Relaxed point defects in Zn4Be12Se15 (I-43m)

Each is one defect in a periodic cell, named by the atoms that it adds and removes. Nearby atoms may have rearranged, and its site needn't be the most stable one. Unless it was free, the lattice is the bulk crystal's, which may come from another functional.

One Zn vacancy (Be24Se30Zn7), relaxed in r2SCAN+rVV10:
61
Lattice="0 0 -10.3247 0 10.3247 0 10.3247 0 0" pbc="T T T"
Se 5.154 0.015 -10.31
Se 0.015 5.154 -10.31
Se 5.157 5.157 -10.303
Se 7.673 2.683 -10.15
Se 2.683 7.673 -10.15
Be 3.794 3.794 -9.101
Be 6.369 1.336 -8.988
Be 1.336 6.369 -8.988
Be 6.453 6.453 -9.043
Be 9.078 3.89 -8.902
Be 3.89 9.078 -8.902
Zn 8.835 8.835 -8.774
Se 10.319 2.538 -7.787
Se 2.538 10.319 -7.787
Se 5.06 2.59 -7.735
Se 2.59 5.06 -7.735
Se 7.762 5.262 -7.73
Se 5.262 7.762 -7.73
Se 7.673 0.175 -7.642
Se 0.175 7.673 -7.642
Be 3.794 1.224 -6.53
Be 1.224 3.794 -6.53
Be 9.078 1.422 -6.435
Be 9.083 6.459 -6.438
Be 1.422 9.078 -6.435
Be 6.459 9.083 -6.438
Zn 6.189 4.139 -6.186
Zn 4.139 6.189 -6.186
Se 2.59 2.59 -5.265
Se 0.015 0.015 -5.171
Se 5.157 0.022 -5.168
Se 0.022 5.157 -5.168
Se 7.754 7.754 -5.24
Se 7.762 2.595 -5.062
Se 2.595 7.762 -5.062
Zn 6.166 6.166 -4.159
Zn 4.139 4.139 -4.136
Be 1.336 1.336 -3.956
Be 6.453 1.282 -3.872
Be 9.083 3.886 -3.866
Be 1.282 6.453 -3.872
Be 9.024 9.024 -3.948
Be 3.886 9.083 -3.866
Se 2.683 0.175 -2.651
Se 0.175 2.683 -2.651
Se 5.262 2.595 -2.563
Se 7.754 5.084 -2.571
Se 2.595 5.262 -2.563
Se 10.197 7.68 -2.644
Se 5.084 7.754 -2.571
Se 7.68 10.197 -2.644
Zn 8.835 1.551 -1.489
Zn 1.551 8.835 -1.489
Be 9.024 6.377 -1.3
Be 6.377 9.024 -1.3
Be 3.89 1.422 -1.247
Be 1.422 3.89 -1.247
Be 6.459 3.886 -1.242
Be 3.886 6.459 -1.242
Se 7.68 7.68 -0.127
Se 2.538 2.538 -0.006
